Relaxed structures from a DFT study of the etch step *Zr + *OH + HF(g) + H2O(g) → *Zr-F + H2O(g) + H2O(g) (HF turning OH into H2O, with H2O as the proton's relay) on hydroxylated monoclinic ZrO2(-111), with 4.5 bridging OH per nm²

They can include metastable forms and reference structures, such as a clean host or a free molecule. Learned potentials proposed many of the starting structures, and made any amorphous part.

A slab (FH15O79Zr36), relaxed in r2SCAN+rVV10 with the first 45 atoms held:
131
Lattice="11.9703 0 0 -4.9808 11.1149 0 0 0 27.5" pbc="T T F"
H 0.136 2.003 6.001
H 6.455 5.707 6.001
H 0.808 9.414 6
H 7.439 2.711 6.131
H 1.79 6.416 6.131
H -3.862 10.115 6.135
O -0.314 2.757 6.399
O 6.005 6.461 6.4
O 0.357 10.167 6.4
O 7.946 3.331 6.665
O 2.297 7.037 6.664
O -3.355 10.739 6.665
O 10.665 0.424 7.316
O 5.014 4.129 7.315
O -0.636 7.834 7.316
O 4.149 0.677 7.63
O 8.146 0.699 7.563
Zr 9.684 2.355 7.648
O -1.501 4.382 7.631
O 2.496 4.404 7.561
Zr 4.033 6.059 7.648
O -3.155 8.109 7.562
O 4.819 8.087 7.63
Zr -1.617 9.764 7.647
Zr 3.741 2.632 8.046
Zr -1.91 6.337 8.046
Zr 4.411 10.042 8.046
Zr 6.226 0.108 8.101
Zr 0.575 3.813 8.1
Zr 6.894 7.518 8.101
O 1.751 2.014 8.175
O 8.07 5.719 8.178
O 2.42 9.424 8.178
Zr 0.501 0.4 8.405
Zr 6.821 4.106 8.405
Zr 1.17 7.811 8.405
O 5.89 2.14 8.743
O 0.24 5.845 8.743
O 6.559 9.55 8.743
O -0.659 2.231 9.026
O 5.661 5.936 9.027
O 0.01 9.641 9.027
O 8.57 3.07 9.241
O 2.919 6.775 9.241
O -2.731 10.48 9.241
O 3.799 3.02 9.979
O -1.856 6.702 9.992
O 4.471 10.436 9.993
O 6.691 0.187 10.315
O 1.027 3.905 10.311
O 7.35 7.6 10.324
O 0.239 0.314 10.543
O 6.565 4.023 10.542
O 0.912 7.723 10.546
Zr 5.566 2.025 10.838
Zr -0.091 5.735 10.847
Zr 6.216 9.453 10.87
O 4.255 0.461 11.015
O -1.408 4.166 11.045
O 4.913 7.878 11.015
Zr -0.274 2.333 11.16
Zr 6.038 6.047 11.168
Zr 0.394 9.747 11.17
Zr -2.674 10.955 11.243
Zr 8.613 3.549 11.273
Zr 2.968 7.267 11.261
O 9.752 1.737 11.449
O 4.088 5.441 11.411
O -1.558 9.124 11.403
Zr 8.439 0.153 11.601
Zr 2.776 3.875 11.569
Zr -2.879 7.562 11.584
O 1.809 1.871 11.838
O 8.088 5.567 11.902
O 2.453 9.287 11.888
O 7.301 1.993 12.088
O 1.649 5.702 12.115
O -3.989 9.399 12.094
O 4.545 2.915 12.417
O -1.109 6.583 12.454
O 5.199 10.296 12.479
O -0.149 2.854 13.178
O 6.078 6.531 13.2
O 0.436 10.186 13.196
O 3.329 7.371 13.398
O -2.274 11.076 13.371
O 8.94 3.681 13.486
O 8.09 0.047 13.712
O 2.448 3.743 13.674
O -3.22 7.461 13.682
Zr 1.578 1.742 13.964
Zr 7.805 5.497 14.047
Zr 2.188 9.186 14.032
O 0.261 0.185 14.07
Zr 7.704 2.038 14.345
Zr 2.132 5.79 14.328
O 0.934 7.571 14.309
Zr -3.57 9.494 14.296
Zr 4.569 3.258 14.359
O 6.573 3.875 14.368
Zr -1.064 6.981 14.389
Zr 5.267 10.739 14.466
O 5.724 1.442 14.689
Zr -1.281 3.599 14.703
O 9.783 1.651 14.771
O 4.171 5.232 14.78
Zr 4.958 7.277 14.792
O -1.478 8.917 14.797
O 6.506 8.923 14.841
Zr -0.691 10.951 14.776
O 0.201 5.158 14.867
O 3.289 1.777 15.144
O -2.352 5.485 15.133
O 3.996 9.19 15.116
O 0.348 2.312 15.776
O 6.685 6.323 15.778
O 1.071 10.011 15.765
O 3.024 6.86 16.035
O -2.706 10.552 15.987
H -0.341 1.175 16.274
H 7.188 6.967 16.287
H 1.603 10.644 16.262
H 1.805 0.15 16.432
O 7.84 2.187 16.433
H 2.574 7.611 16.438
F 11.183 0.287 16.538
H 0.759 2.807 16.494
H 9.135 2.871 16.834
H 7.056 2.469 16.911
O 9.992 3.449 16.874
H 9.68 4.341 17.073

A slab (FH15O79Zr36), relaxed in r2SCAN+rVV10 with the first 45 atoms held:
131
Lattice="11.9703 0 0 -4.9808 11.1149 0 0 0 27.5" pbc="T T F"
H 0.136 2.003 6.001
H 6.455 5.707 6.001
H 0.808 9.414 6
H 7.439 2.711 6.131
H 1.79 6.416 6.131
H -3.862 10.115 6.135
O -0.314 2.757 6.399
O 6.005 6.461 6.4
O 0.357 10.167 6.4
O 7.946 3.331 6.665
O 2.297 7.037 6.664
O -3.355 10.739 6.665
O 10.665 0.424 7.316
O 5.014 4.129 7.315
O -0.636 7.834 7.316
O 4.149 0.677 7.63
O 8.146 0.699 7.563
Zr 9.684 2.355 7.648
O -1.501 4.382 7.631
O 2.496 4.404 7.561
Zr 4.033 6.059 7.648
O -3.155 8.109 7.562
O 4.819 8.087 7.63
Zr -1.617 9.764 7.647
Zr 3.741 2.632 8.046
Zr -1.91 6.337 8.046
Zr 4.411 10.042 8.046
Zr 6.226 0.108 8.101
Zr 0.575 3.813 8.1
Zr 6.894 7.518 8.101
O 1.751 2.014 8.175
O 8.07 5.719 8.178
O 2.42 9.424 8.178
Zr 0.501 0.4 8.405
Zr 6.821 4.106 8.405
Zr 1.17 7.811 8.405
O 5.89 2.14 8.743
O 0.24 5.845 8.743
O 6.559 9.55 8.743
O -0.659 2.231 9.026
O 5.661 5.936 9.027
O 0.01 9.641 9.027
O 8.57 3.07 9.241
O 2.919 6.775 9.241
O -2.731 10.48 9.241
O 3.802 3.027 9.975
O -1.854 6.706 9.991
O 4.47 10.434 9.995
O 6.692 0.188 10.316
O 1.026 3.907 10.312
O 7.351 7.604 10.323
O 0.236 0.313 10.544
O 6.564 4.022 10.545
O 0.914 7.726 10.545
Zr 5.566 2.025 10.836
Zr -0.091 5.738 10.847
Zr 6.217 9.453 10.87
O 4.253 0.458 11.002
O -1.406 4.167 11.042
O 4.912 7.879 11.007
Zr -0.279 2.336 11.166
Zr 6.04 6.048 11.171
Zr 0.393 9.749 11.17
Zr -2.675 10.954 11.241
Zr 8.615 3.552 11.273
Zr 2.97 7.269 11.26
O 9.75 1.735 11.446
O 4.093 5.439 11.421
O -1.556 9.126 11.404
Zr 8.438 0.153 11.603
Zr 2.775 3.876 11.561
Zr -2.878 7.565 11.584
O 1.801 1.872 11.83
O 8.095 5.572 11.892
O 2.452 9.288 11.891
O 7.302 1.991 12.091
O 1.653 5.707 12.111
O -3.989 9.399 12.099
O 4.514 2.876 12.408
O -1.104 6.59 12.451
O 5.201 10.298 12.485
O -0.165 2.837 13.197
O 6.09 6.567 13.193
O 0.443 10.209 13.197
O 3.34 7.379 13.398
O -2.276 11.072 13.367
O 8.966 3.672 13.47
O 8.092 0.057 13.715
O 2.446 3.746 13.668
O -3.216 7.458 13.683
Zr 1.583 1.741 13.947
Zr 7.819 5.493 14.033
Zr 2.194 9.192 14.033
O 0.264 0.183 14.098
O 6.541 3.894 14.188
Zr 7.704 2.072 14.324
Zr 4.566 3.263 14.341
Zr 2.137 5.795 14.322
O 0.939 7.576 14.298
Zr -3.564 9.49 14.302
Zr -1.059 6.975 14.389
Zr 5.267 10.741 14.465
O 5.752 1.467 14.747
Zr -1.28 3.61 14.741
O 9.758 1.637 14.83
O 4.175 5.231 14.776
Zr 4.971 7.282 14.786
O -1.473 8.918 14.783
Zr -0.687 10.954 14.778
O 0.211 5.158 14.852
O 6.508 8.922 14.854
O 3.294 1.769 15.128
O -2.342 5.467 15.106
O 3.998 9.197 15.123
O 0.412 2.317 15.785
O 6.68 6.269 15.764
O 1.06 9.995 15.766
O 3.027 6.859 16.031
O -2.679 10.547 15.991
H -0.234 1.164 16.272
O 7.867 2.774 16.32
H 1.573 10.606 16.305
H 1.843 0.155 16.431
H 7.198 6.825 16.355
H 2.572 7.606 16.437
H 0.898 2.813 16.452
F 11.242 0.321 16.591
H 7.156 3.342 16.631
H 9.14 3.201 16.809
O 10.163 3.429 16.937
H 10.514 2.612 17.309

A slab (FH15O79Zr36), relaxed in r2SCAN+rVV10 with the first 45 atoms held:
131
Lattice="11.9703 0 0 -4.9808 11.1149 0 0 0 27.5" pbc="T T F"
H 0.136 2.003 6.001
H 6.455 5.707 6.001
H 0.808 9.414 6
H 7.439 2.711 6.131
H 1.79 6.416 6.131
H -3.862 10.115 6.135
O -0.314 2.757 6.399
O 6.005 6.461 6.4
O 0.357 10.167 6.4
O 7.946 3.331 6.665
O 2.297 7.037 6.664
O -3.355 10.739 6.665
O 10.665 0.424 7.316
O 5.014 4.129 7.315
O -0.636 7.834 7.316
O 4.149 0.677 7.63
O 8.146 0.699 7.563
Zr 9.684 2.355 7.648
O -1.501 4.382 7.631
O 2.496 4.404 7.561
Zr 4.033 6.059 7.648
O -3.155 8.109 7.562
O 4.819 8.087 7.63
Zr -1.617 9.764 7.647
Zr 3.741 2.632 8.046
Zr -1.91 6.337 8.046
Zr 4.411 10.042 8.046
Zr 6.226 0.108 8.101
Zr 0.575 3.813 8.1
Zr 6.894 7.518 8.101
O 1.751 2.014 8.175
O 8.07 5.719 8.178
O 2.42 9.424 8.178
Zr 0.501 0.4 8.405
Zr 6.821 4.106 8.405
Zr 1.17 7.811 8.405
O 5.89 2.14 8.743
O 0.24 5.845 8.743
O 6.559 9.55 8.743
O -0.659 2.231 9.026
O 5.661 5.936 9.027
O 0.01 9.641 9.027
O 8.57 3.07 9.241
O 2.919 6.775 9.241
O -2.731 10.48 9.241
O 3.795 3.012 9.983
O -1.858 6.695 9.993
O 4.47 10.432 9.991
O 6.688 0.186 10.315
O 1.027 3.905 10.313
O 7.351 7.597 10.324
O 0.241 0.315 10.543
O 6.565 4.023 10.54
O 0.911 7.72 10.546
Zr 5.563 2.027 10.842
Zr -0.09 5.733 10.847
Zr 6.218 9.45 10.866
O 4.256 0.463 11.031
O 4.916 7.877 11.023
O -1.407 4.166 11.053
Zr -0.273 2.333 11.159
Zr 6.037 6.044 11.168
Zr 0.394 9.743 11.171
Zr -2.675 10.954 11.244
Zr 8.613 3.545 11.273
Zr 2.967 7.266 11.261
O 9.753 1.735 11.443
O 4.083 5.445 11.4
O -1.564 9.123 11.395
Zr 8.436 0.153 11.596
Zr 2.78 3.877 11.576
Zr -2.879 7.559 11.586
O 1.808 1.871 11.847
O 8.086 5.561 11.908
O 2.454 9.284 11.887
O 7.303 1.991 12.086
O 1.648 5.702 12.122
O -3.991 9.399 12.095
O 4.562 2.954 12.42
O -1.103 6.59 12.454
O 5.201 10.295 12.469
O -0.152 2.854 13.178
O 6.069 6.497 13.207
O 0.422 10.14 13.194
O 3.323 7.371 13.403
O -2.281 11.076 13.372
O 8.919 3.672 13.492
O 8.085 0.035 13.702
O 2.446 3.737 13.68
O -3.23 7.455 13.68
Zr 1.571 1.744 13.971
Zr 2.18 9.184 14.035
O 0.262 0.183 14.087
Zr 7.796 5.489 14.055
Zr 2.133 5.785 14.335
O 0.937 7.565 14.348
Zr -3.571 9.489 14.296
Zr 7.687 2.012 14.36
Zr 4.572 3.245 14.375
Zr -1.063 6.979 14.39
Zr 5.269 10.727 14.446
O 6.598 3.845 14.498
O 5.691 1.413 14.562
O 9.797 1.637 14.732
Zr -1.294 3.596 14.692
O 4.172 5.23 14.772
Zr 4.951 7.271 14.8
O -1.488 8.911 14.794
O 6.501 8.918 14.831
Zr -0.699 10.946 14.772
O 0.196 5.146 14.864
O -2.353 5.491 15.123
O 3.992 9.191 15.123
O 3.281 1.78 15.158
O 0.308 2.322 15.797
O 6.689 6.339 15.781
O 1.068 10.051 15.761
O 3.04 6.851 16.043
O -2.708 10.546 15.988
H 1.563 10.747 16.215
H -0.38 1.185 16.288
H 7.187 6.999 16.275
H 1.811 0.147 16.437
H 2.592 7.604 16.446
O 7.755 1.793 16.461
H 0.747 2.808 16.504
F 11.126 0.304 16.558
H 8.336 1.104 16.802
H 8.944 2.828 16.78
O 9.751 3.447 16.799
H 9.411 4.331 16.985

A slab (FH11O77Zr36), relaxed in r2SCAN+rVV10 with the first 45 atoms held:
125
Lattice="11.9703 0 0 -4.9808 11.1149 0 0 0 27.5" pbc="T T F"
H 0.136 2.003 6.001
H 6.455 5.707 6.001
H 0.808 9.414 6
H 7.439 2.711 6.131
H 1.79 6.416 6.131
H -3.862 10.115 6.135
O -0.314 2.757 6.399
O 6.005 6.461 6.4
O 0.357 10.167 6.4
O 7.946 3.331 6.665
O 2.297 7.037 6.664
O -3.355 10.739 6.665
O 10.665 0.424 7.316
O 5.014 4.129 7.315
O -0.636 7.834 7.316
O 4.149 0.677 7.63
O 8.146 0.699 7.563
Zr 9.684 2.355 7.648
O -1.501 4.382 7.631
O 2.496 4.404 7.561
Zr 4.033 6.059 7.648
O -3.155 8.109 7.562
O 4.819 8.087 7.63
Zr -1.617 9.764 7.647
Zr 3.741 2.632 8.046
Zr -1.91 6.337 8.046
Zr 4.411 10.042 8.046
Zr 6.226 0.108 8.101
Zr 0.575 3.813 8.1
Zr 6.894 7.518 8.101
O 1.751 2.014 8.175
O 8.07 5.719 8.178
O 2.42 9.424 8.178
Zr 0.501 0.4 8.405
Zr 6.821 4.106 8.405
Zr 1.17 7.811 8.405
O 5.89 2.14 8.743
O 0.24 5.845 8.743
O 6.559 9.55 8.743
O -0.659 2.231 9.026
O 5.661 5.936 9.027
O 0.01 9.641 9.027
O 8.57 3.07 9.241
O 2.919 6.775 9.241
O -2.731 10.48 9.241
O 3.799 3.008 9.99
O -1.863 6.699 9.99
O 4.477 10.414 9.983
O 6.68 0.197 10.309
O 1.029 3.904 10.326
O 7.354 7.598 10.323
O 0.237 0.315 10.548
O 6.57 4.022 10.545
O 0.902 7.718 10.54
Zr 5.543 2.034 10.833
Zr -0.088 5.741 10.847
Zr 6.236 9.437 10.855
O 4.246 0.466 11.022
O 4.919 7.875 11.025
O -1.4 4.166 11.051
Zr -0.273 2.337 11.198
Zr 6.038 6.041 11.178
Zr 0.379 9.744 11.165
Zr 8.635 3.568 11.272
Zr 2.969 7.258 11.258
Zr -2.688 10.966 11.259
O 9.732 1.729 11.441
O 4.091 5.432 11.405
O -1.567 9.134 11.406
Zr 8.432 0.135 11.543
Zr 2.777 3.867 11.591
Zr -2.881 7.567 11.592
O 1.802 1.874 11.86
O 8.093 5.565 11.913
O 2.438 9.274 11.86
O 7.297 1.995 12.095
O 1.655 5.704 12.111
O -4.006 9.407 12.109
O -1.116 6.607 12.434
O 5.21 10.306 12.448
O 4.587 2.92 12.452
O -0.217 2.754 13.221
O 6.073 6.504 13.212
O 0.431 10.221 13.188
O 3.338 7.368 13.393
O -2.331 11.06 13.395
O 8.957 3.646 13.489
O 8.084 0.021 13.619
O 2.453 3.747 13.671
O -3.23 7.474 13.683
Zr 1.541 1.766 14.021
Zr 2.177 9.173 14.013
Zr 7.826 5.482 14.068
Zr 7.709 2.019 14.177
O 0.221 0.177 14.26
Zr 2.12 5.788 14.325
O 0.93 7.586 14.262
Zr -3.579 9.5 14.33
Zr 4.6 3.259 14.405
Zr -1.077 6.98 14.377
Zr 5.219 10.724 14.396
O 6.624 3.84 14.467
O 5.833 1.439 14.818
O 0.173 5.221 14.789
O 4.175 5.219 14.79
Zr 4.96 7.272 14.796
O -1.484 8.931 14.8
O 6.456 8.93 14.845
Zr -0.691 10.935 14.783
Zr -1.26 3.62 14.889
O 9.577 1.563 14.999
O 3.35 1.749 15.108
O -2.363 5.503 15.108
O 3.968 9.208 15.111
O 0.526 2.576 15.674
O 6.678 6.317 15.763
O 1.054 9.961 15.755
O 3.013 6.867 16.018
O -2.686 10.557 16.023
H 1.57 10.579 16.284
H 1.848 0.191 16.431
H 7.185 6.804 16.42
H 2.56 7.613 16.427
H 0.608 2.639 16.627
F 10.348 3.523 16.802

A slab (FH11O77Zr36), relaxed in r2SCAN+rVV10 with the first 45 atoms held:
125
Lattice="11.9703 0 0 -4.9808 11.1149 0 0 0 27.5" pbc="T T F"
H 0.14 2 6
H 6.45 5.71 6
H 0.81 9.41 6
H 7.44 2.71 6.13
H 1.79 6.42 6.13
H -3.86 10.11 6.13
O -0.31 2.76 6.4
O 6.01 6.46 6.4
O 0.36 10.17 6.4
O 7.95 3.33 6.66
O 2.3 7.04 6.66
O -3.36 10.74 6.67
O 10.67 0.42 7.32
O 5.01 4.13 7.32
O -0.64 7.83 7.32
O 4.15 0.68 7.63
O 8.15 0.7 7.56
Zr 9.68 2.35 7.65
O -1.5 4.38 7.63
O 2.5 4.4 7.56
Zr 4.03 6.06 7.65
O -3.15 8.11 7.56
O 4.82 8.09 7.63
Zr -1.62 9.76 7.65
Zr 3.74 2.63 8.05
Zr -1.91 6.34 8.05
Zr 4.41 10.04 8.05
Zr 6.23 0.11 8.1
Zr 0.57 3.81 8.1
Zr 6.89 7.52 8.1
O 1.75 2.01 8.18
O 8.07 5.72 8.18
O 2.42 9.42 8.18
Zr 0.5 0.4 8.41
Zr 6.82 4.11 8.4
Zr 1.17 7.81 8.41
O 5.89 2.14 8.74
O 0.24 5.85 8.74
O 6.56 9.55 8.74
O -0.66 2.23 9.03
O 5.66 5.94 9.03
O 0.01 9.64 9.03
O 8.57 3.07 9.24
O 2.92 6.78 9.24
O -2.73 10.48 9.24
O 3.801 3.031 9.98
O -1.853 6.723 9.996
O 4.474 10.431 9.991
O 6.685 0.192 10.309
O 1.032 3.905 10.31
O 7.358 7.607 10.326
O 0.239 0.31 10.546
O 6.564 4.027 10.544
O 0.917 7.731 10.549
Zr 5.56 2.031 10.836
Zr -0.09 5.742 10.845
Zr 6.231 9.44 10.856
O 4.244 0.459 10.994
O -1.405 4.174 11.005
O 4.915 7.879 11.006
Zr -0.28 2.337 11.141
Zr 6.046 6.046 11.192
Zr 0.386 9.753 11.17
Zr 8.615 3.57 11.268
Zr 2.973 7.27 11.264
Zr -2.678 10.96 11.259
O 9.752 1.736 11.437
O 4.101 5.436 11.445
O -1.557 9.134 11.429
Zr 8.429 0.167 11.579
Zr 2.771 3.869 11.572
Zr -2.88 7.562 11.605
O 1.773 1.874 11.869
O 8.107 5.584 11.904
O 2.45 9.3 11.892
O 7.304 1.989 12.082
O 1.658 5.711 12.107
O -3.998 9.401 12.124
O 4.485 2.834 12.411
O -1.099 6.589 12.452
O 5.211 10.312 12.455
O -0.193 2.877 13.167
O 6.124 6.615 13.199
O 0.453 10.273 13.198
O 9.01 3.654 13.409
O 3.362 7.392 13.397
O -2.311 11.069 13.392
O 8.121 0.097 13.693
O 2.455 3.765 13.681
O -3.196 7.449 13.715
Zr 1.561 1.775 14.011
O 6.527 3.907 13.976
Zr 2.199 9.216 14.03
Zr 7.856 5.467 14.074
O 0.255 0.213 14.246
Zr 7.716 2.121 14.298
Zr 4.589 3.283 14.335
Zr 2.147 5.813 14.324
O 0.953 7.609 14.262
Zr -3.552 9.493 14.337
Zr -1.037 6.973 14.39
Zr 5.254 10.736 14.395
Zr -1.263 3.556 14.709
O 4.195 5.233 14.8
Zr 4.993 7.294 14.774
O -1.458 8.937 14.794
O 6.485 8.947 14.835
Zr -0.689 10.956 14.786
O 5.826 1.538 14.854
O 9.796 1.613 14.943
O 0.24 5.21 14.861
O 3.325 1.764 15.107
O -2.267 5.422 15.095
O 3.99 9.226 15.119
O 0.434 2.576 15.742
O 6.704 6.272 15.74
O 1.063 10.009 15.763
F 8.119 3.317 15.926
O 3.034 6.877 16.029
O -2.665 10.563 16.02
H 0.949 3.209 16.252
H 1.57 10.621 16.306
H 1.861 0.195 16.425
H 2.583 7.627 16.433
H 6.607 5.644 16.462

A slab (FH11O77Zr36), relaxed in r2SCAN+rVV10 with the first 45 atoms held:
125
Lattice="11.9703 0 0 -4.9808 11.1149 0 0 0 27.5" pbc="T T F"
H 0.14 2 6
H 6.45 5.71 6
H 0.81 9.41 6
H 7.44 2.71 6.13
H 1.79 6.42 6.13
H -3.86 10.11 6.13
O -0.31 2.76 6.4
O 6.01 6.46 6.4
O 0.36 10.17 6.4
O 7.95 3.33 6.66
O 2.3 7.04 6.66
O -3.36 10.74 6.67
O 10.67 0.42 7.32
O 5.01 4.13 7.32
O -0.64 7.83 7.32
O 4.15 0.68 7.63
O 8.15 0.7 7.56
Zr 9.68 2.35 7.65
O -1.5 4.38 7.63
O 2.5 4.4 7.56
Zr 4.03 6.06 7.65
O -3.15 8.11 7.56
O 4.82 8.09 7.63
Zr -1.62 9.76 7.65
Zr 3.74 2.63 8.05
Zr -1.91 6.34 8.05
Zr 4.41 10.04 8.05
Zr 6.23 0.11 8.1
Zr 0.57 3.81 8.1
Zr 6.89 7.52 8.1
O 1.75 2.01 8.18
O 8.07 5.72 8.18
O 2.42 9.42 8.18
Zr 0.5 0.4 8.41
Zr 6.82 4.11 8.4
Zr 1.17 7.81 8.41
O 5.89 2.14 8.74
O 0.24 5.85 8.74
O 6.56 9.55 8.74
O -0.66 2.23 9.03
O 5.66 5.94 9.03
O 0.01 9.64 9.03
O 8.57 3.07 9.24
O 2.92 6.78 9.24
O -2.73 10.48 9.24
O 3.798 3.011 9.993
O -1.853 6.721 9.99
O 4.468 10.423 9.992
O 6.688 0.198 10.32
O 1.036 3.9 10.319
O 7.355 7.607 10.318
O 0.244 0.315 10.549
O 6.562 4.021 10.542
O 0.912 7.725 10.55
Zr 5.563 2.033 10.845
Zr -0.087 5.736 10.845
Zr 6.232 9.44 10.846
O 4.249 0.464 11.015
O -1.405 4.17 11.009
O 4.916 7.875 11.017
Zr -0.283 2.341 11.17
Zr 6.038 6.046 11.172
Zr 0.388 9.751 11.172
Zr 8.62 3.558 11.259
Zr 2.969 7.261 11.267
Zr -2.679 10.964 11.262
O 9.742 1.728 11.419
O 4.092 5.432 11.417
O -1.558 9.137 11.42
Zr 8.426 0.16 11.59
Zr 2.777 3.867 11.587
Zr -2.877 7.571 11.586
O 1.779 1.873 11.891
O 8.095 5.579 11.887
O 2.448 9.285 11.888
O 7.306 1.998 12.116
O 1.652 5.699 12.113
O -3.999 9.406 12.114
O 4.544 2.884 12.443
O -1.113 6.589 12.436
O 5.216 10.297 12.444
O -0.224 2.835 13.191
O 6.093 6.542 13.198
O 0.446 10.244 13.199
O 9.012 3.665 13.399
O 3.34 7.36 13.399
O -2.309 11.072 13.395
O 8.098 0.049 13.693
O 2.447 3.751 13.687
O -3.207 7.459 13.689
Zr 1.534 1.783 14.016
Zr 7.844 5.49 14.027
Zr 2.196 9.186 14.028
O 6.595 3.881 14.248
O 0.277 0.18 14.281
Zr 7.768 2.084 14.332
Zr 2.107 5.781 14.341
O 0.938 7.582 14.271
Zr -3.532 9.496 14.332
Zr 4.603 3.26 14.383
Zr -1.053 6.963 14.375
Zr 5.275 10.669 14.383
O 9.844 1.516 14.803
Zr -1.355 3.55 14.777
O 0.172 5.185 14.821
O 4.191 5.217 14.793
Zr 4.966 7.243 14.79
O -1.461 8.926 14.786
Zr -0.678 10.949 14.791
O 5.85 1.494 14.874
O 6.514 8.902 14.868
O 3.327 1.755 15.105
O -2.334 5.475 15.124
O 3.995 9.172 15.116
F 0.391 2.578 15.675
O 6.709 6.267 15.765
O 1.063 9.972 15.766
O 8.658 3.144 16.03
O 3.003 6.841 16.031
O -2.629 10.543 16.037
H 7.218 6.884 16.301
H 1.572 10.593 16.298
H 8.209 3.897 16.431
H 2.548 7.588 16.437
H 1.914 0.18 16.452

A slab (FH11O77Zr36), relaxed in r2SCAN+rVV10 with the first 45 atoms held:
125
Lattice="11.9703 0 0 -4.9808 11.1149 0 0 0 27.5" pbc="T T F"
H 0.136 2.003 6.001
H 6.455 5.707 6.001
H 0.808 9.414 6
H 7.439 2.711 6.131
H 1.79 6.416 6.131
H -3.862 10.115 6.135
O -0.314 2.757 6.399
O 6.005 6.461 6.4
O 0.357 10.167 6.4
O 7.946 3.331 6.665
O 2.297 7.037 6.664
O -3.355 10.739 6.665
O 10.665 0.424 7.316
O 5.014 4.129 7.315
O -0.636 7.834 7.316
O 4.149 0.677 7.63
O 8.146 0.699 7.563
Zr 9.684 2.355 7.648
O -1.501 4.382 7.631
O 2.496 4.404 7.561
Zr 4.033 6.059 7.648
O -3.155 8.109 7.562
O 4.819 8.087 7.63
Zr -1.617 9.764 7.647
Zr 3.741 2.632 8.046
Zr -1.91 6.337 8.046
Zr 4.411 10.042 8.046
Zr 6.226 0.108 8.101
Zr 0.575 3.813 8.1
Zr 6.894 7.518 8.101
O 1.751 2.014 8.175
O 8.07 5.719 8.178
O 2.42 9.424 8.178
Zr 0.501 0.4 8.405
Zr 6.821 4.106 8.405
Zr 1.17 7.811 8.405
O 5.89 2.14 8.743
O 0.24 5.845 8.743
O 6.559 9.55 8.743
O -0.659 2.231 9.026
O 5.661 5.936 9.027
O 0.01 9.641 9.027
O 8.57 3.07 9.241
O 2.919 6.775 9.241
O -2.731 10.48 9.241
O 3.788 3.011 9.98
O -1.861 6.7 10
O 4.475 10.428 9.99
O 6.68 0.183 10.306
O 1.026 3.906 10.306
O 7.359 7.596 10.335
O 0.244 0.308 10.541
O 6.568 4.028 10.541
O 0.911 7.724 10.547
Zr 5.558 2.03 10.842
Zr -0.097 5.734 10.849
Zr 6.229 9.442 10.861
O 4.251 0.464 11.045
O -1.409 4.166 11.041
O 4.922 7.882 11.029
Zr -0.268 2.328 11.127
Zr 6.039 6.041 11.179
Zr 0.391 9.741 11.17
Zr 8.611 3.542 11.283
Zr 2.968 7.272 11.26
Zr -2.676 10.953 11.257
O 9.76 1.729 11.441
O 4.082 5.454 11.396
O -1.571 9.122 11.402
Zr 8.426 0.163 11.575
Zr 2.777 3.881 11.574
Zr -2.877 7.553 11.613
O 1.792 1.87 11.862
O 8.095 5.551 11.931
O 2.459 9.297 11.884
O 7.296 1.985 12.069
O 1.649 5.708 12.113
O -3.998 9.396 12.128
O 4.56 2.983 12.402
O -1.103 6.586 12.469
O 5.225 10.319 12.461
O -0.173 2.87 13.138
O 6.082 6.495 13.214
O 0.418 10.127 13.188
O 3.329 7.381 13.395
O -2.309 11.069 13.393
O 8.919 3.608 13.484
O 8.129 0.064 13.679
O 2.445 3.748 13.675
O -3.22 7.432 13.725
Zr 1.567 1.767 14.013
Zr 2.175 9.194 14.035
Zr 7.818 5.454 14.08
O 0.25 0.212 14.236
Zr 2.144 5.806 14.324
O 0.939 7.586 14.345
Zr -3.555 9.493 14.331
O 5.664 1.413 14.449
Zr 7.677 1.999 14.392
Zr 4.57 3.25 14.361
Zr -1.061 6.952 14.414
Zr 5.253 10.736 14.407
O 6.597 3.835 14.514
Zr -1.229 3.549 14.658
O 0.211 5.189 14.841
O 4.176 5.24 14.762
Zr 4.964 7.277 14.797
O -1.479 8.902 14.808
Zr -0.687 10.95 14.772
O 9.821 1.658 14.946
O 6.49 8.954 14.856
O -2.328 5.383 15.143
O 3.998 9.205 15.101
O 3.294 1.788 15.161
O 0.427 2.571 15.728
O 1.102 10.106 15.741
O 6.691 6.335 15.77
O 3.055 6.87 16.035
O -2.678 10.553 16.015
H 1.623 10.805 16.174
F 7.526 1.518 16.305
H 0.947 3.182 16.26
H 1.858 0.188 16.425
H 7.194 6.893 16.369
H 2.614 7.621 16.448
